Relaxed surfaces of TiIr3 (Pm-3m)

Miller indices refer to the conventional cell with roughly a = 3.8 Å. A slab's termination, or an adsorbate's site, needn't be the most stable one. Unless it was free, the lattice is the bulk crystal's, which may come from another functional.

A (111) slab (21 Ir and 7 Ti atoms), relaxed in r2SCAN:
28
Lattice="5.4459 0 0 2.723 4.7163 0 0 0 28.0397" pbc="T T F"
Ti 0 0 7.449
Ir 4.109 2.372 7.413
Ir 6.783 2.372 7.413
Ir 5.446 4.688 7.413
Ir 1.351 0.78 9.567
Ir 4.095 0.78 9.567
Ti 5.446 3.144 9.551
Ir 2.723 3.156 9.567
Ti 2.723 1.572 11.833
Ir 5.446 1.57 11.79
Ir 4.082 3.931 11.79
Ir 6.809 3.931 11.79
Ti 0 0 14.02
Ir 2.723 0 14.02
Ir 1.361 2.358 14.02
Ir 4.084 2.358 14.02
Ir 1.359 0.785 16.25
Ir 4.086 0.785 16.25
Ir 2.723 3.147 16.25
Ti 5.446 3.144 16.207
Ti 2.723 1.572 18.489
Ir 5.446 1.56 18.473
Ir 4.074 3.936 18.473
Ir 6.818 3.936 18.473
Ti 0 0 20.59
Ir 2.723 0.028 20.627
Ir 1.386 2.344 20.627
Ir 4.06 2.344 20.627

A (221) slab (48 Ir and 16 Ti atoms), relaxed in r2SCAN:
64
Lattice="5.4459 0 0 0 16.3378 0 0 0 24.9689" pbc="T T F"
Ir 1.409 1.281 7.503
Ir 4.037 1.281 7.503
Ti 0 7.193 8.146
Ir 2.723 7.168 8.114
Ir 0 15.401 8.096
Ti 2.723 15.457 8.144
Ir 1.385 5.001 8.675
Ir 4.061 5.001 8.675
Ir 1.354 13.214 8.707
Ir 4.092 13.214 8.707
Ir 0 2.766 9.223
Ti 2.723 2.698 9.292
Ti 0 10.92 9.366
Ir 2.723 10.902 9.354
Ir 1.366 8.666 9.814
Ir 4.08 8.666 9.814
Ir 1.364 0.452 9.966
Ir 4.082 0.452 9.966
Ti 2.723 6.342 10.528
Ir 0 6.363 10.522
Ti 0 14.499 10.57
Ir 2.723 14.53 10.601
Ir 1.36 4.065 11.207
Ir 4.086 4.065 11.207
Ir 1.358 12.253 11.221
Ir 4.088 12.253 11.221
Ti 0 1.84 11.843
Ir 2.723 1.815 11.85
Ir 0 9.981 11.808
Ti 2.723 9.972 11.791
Ir 1.361 7.708 12.447
Ir 4.085 7.708 12.447
Ir 1.361 15.891 12.522
Ir 4.085 15.891 12.522
Ti 0 5.421 13.126
Ir 2.723 5.446 13.119
Ir 0 13.618 13.161
Ti 2.723 13.627 13.178
Ir 1.358 11.346 13.748
Ir 4.088 11.346 13.748
Ir 1.36 3.196 13.762
Ir 4.086 3.196 13.762
Ir 0 0.899 14.447
Ti 2.723 0.919 14.44
Ti 0 9.1 14.399
Ir 2.723 9.069 14.368
Ir 1.364 6.81 15.003
Ir 4.082 6.81 15.003
Ir 1.366 14.933 15.155
Ir 4.08 14.933 15.155
Ti 0 12.679 15.603
Ir 2.723 12.697 15.615
Ir 0 4.495 15.746
Ti 2.723 4.563 15.677
Ir 1.385 2.26 16.294
Ir 4.061 2.26 16.294
Ir 1.354 10.385 16.262
Ir 4.092 10.385 16.262
Ti 0 0.068 16.823
Ti 2.723 8.142 16.825
Ir 2.723 0.093 16.855
Ir 0 8.198 16.873
Ir 1.409 5.98 17.466
Ir 4.037 5.98 17.466

A (110) slab (36 Ir and 12 Ti atoms), relaxed in r2SCAN:
48
Lattice="5.4459 0 0 0 7.7017 0 0 0 31.0378" pbc="T T F"
Ir 1.317 5.776 7.507
Ir 4.129 5.776 7.507
Ti 0 3.893 8.825
Ir 2.723 3.862 8.802
Ti 0 7.659 8.825
Ir 2.723 7.691 8.802
Ir 1.372 1.925 9.987
Ir 4.074 1.925 9.987
Ir 1.357 5.776 10.091
Ir 4.089 5.776 10.091
Ir 0 0.001 11.434
Ir 0 3.849 11.434
Ti 2.723 0.026 11.473
Ti 2.723 3.825 11.473
Ir 1.362 1.925 12.771
Ir 4.084 1.925 12.771
Ir 1.361 5.776 12.796
Ir 4.085 5.776 12.796
Ti 0 3.862 14.179
Ir 2.723 3.856 14.156
Ti 0 7.691 14.179
Ir 2.723 7.697 14.156
Ir 1.357 1.925 15.496
Ir 4.089 1.925 15.496
Ir 1.366 5.776 15.542
Ir 4.08 5.776 15.542
Ir 0 0.005 16.882
Ti 2.723 0.011 16.859
Ir 0 3.846 16.882
Ti 2.723 3.84 16.859
Ir 1.362 1.925 18.241
Ir 4.084 1.925 18.241
Ir 1.361 5.776 18.267
Ir 4.085 5.776 18.267
Ti 0 3.877 19.565
Ir 2.723 3.852 19.604
Ti 0 7.676 19.565
Ir 2.723 7.7 19.604
Ir 1.366 1.925 20.947
Ir 4.08 1.925 20.947
Ir 1.351 5.776 21.05
Ir 4.094 5.776 21.05
Ir 0 0.011 22.236
Ti 2.723 0.042 22.213
Ir 0 3.84 22.236
Ti 2.723 3.809 22.213
Ir 1.406 1.925 23.531
Ir 4.04 1.925 23.531

A (211) slab (42 Ir and 14 Ti atoms), relaxed in r2SCAN:
56
Lattice="5.4459 0 0 0 13.3397 0 0 0 25.7047" pbc="T T F"
Ir 2.723 0.045 7.468
Ti 0 13.326 7.567
Ir 1.331 2.211 8.214
Ir 4.115 2.211 8.214
Ir 1.355 8.938 8.266
Ir 4.091 8.938 8.266
Ir 0 11.068 8.9
Ir 0 4.389 8.963
Ti 2.723 4.44 9.01
Ti 2.723 11.13 8.958
Ir 1.37 6.669 9.695
Ir 4.076 6.669 9.695
Ir 1.345 13.317 9.725
Ir 4.101 13.317 9.725
Ti 0 2.238 10.494
Ir 2.723 2.236 10.505
Ti 0 8.883 10.531
Ir 2.723 8.901 10.492
Ir 1.375 4.454 11.257
Ir 4.071 4.454 11.257
Ir 1.367 11.129 11.301
Ir 4.079 11.129 11.301
Ti 2.723 6.679 12.001
Ti 2.723 0.013 12.109
Ir 0 6.674 12.063
Ir 0 13.329 12.08
Ir 1.361 2.223 12.852
Ir 4.084 2.223 12.852
Ir 1.361 8.893 12.852
Ir 4.084 8.893 12.852
Ti 0 4.434 13.596
Ir 2.723 4.458 13.625
Ir 2.723 11.113 13.642
Ti 0 11.108 13.704
Ir 1.356 6.657 14.404
Ir 4.09 6.657 14.404
Ir 1.348 13.333 14.448
Ir 4.098 13.333 14.448
Ir 0 2.21 15.2
Ti 2.723 2.209 15.211
Ir 0 8.885 15.213
Ti 2.723 8.903 15.173
Ir 1.378 4.469 15.979
Ir 4.068 4.469 15.979
Ir 1.353 11.118 16.009
Ir 4.093 11.118 16.009
Ti 0 0.007 16.695
Ir 2.723 0.058 16.742
Ti 0 6.656 16.747
Ir 2.723 6.718 16.805
Ir 1.368 8.848 17.439
Ir 4.078 8.848 17.439
Ir 1.392 2.236 17.491
Ir 4.054 2.236 17.491
Ti 2.723 4.46 18.137
Ir 0 4.401 18.236
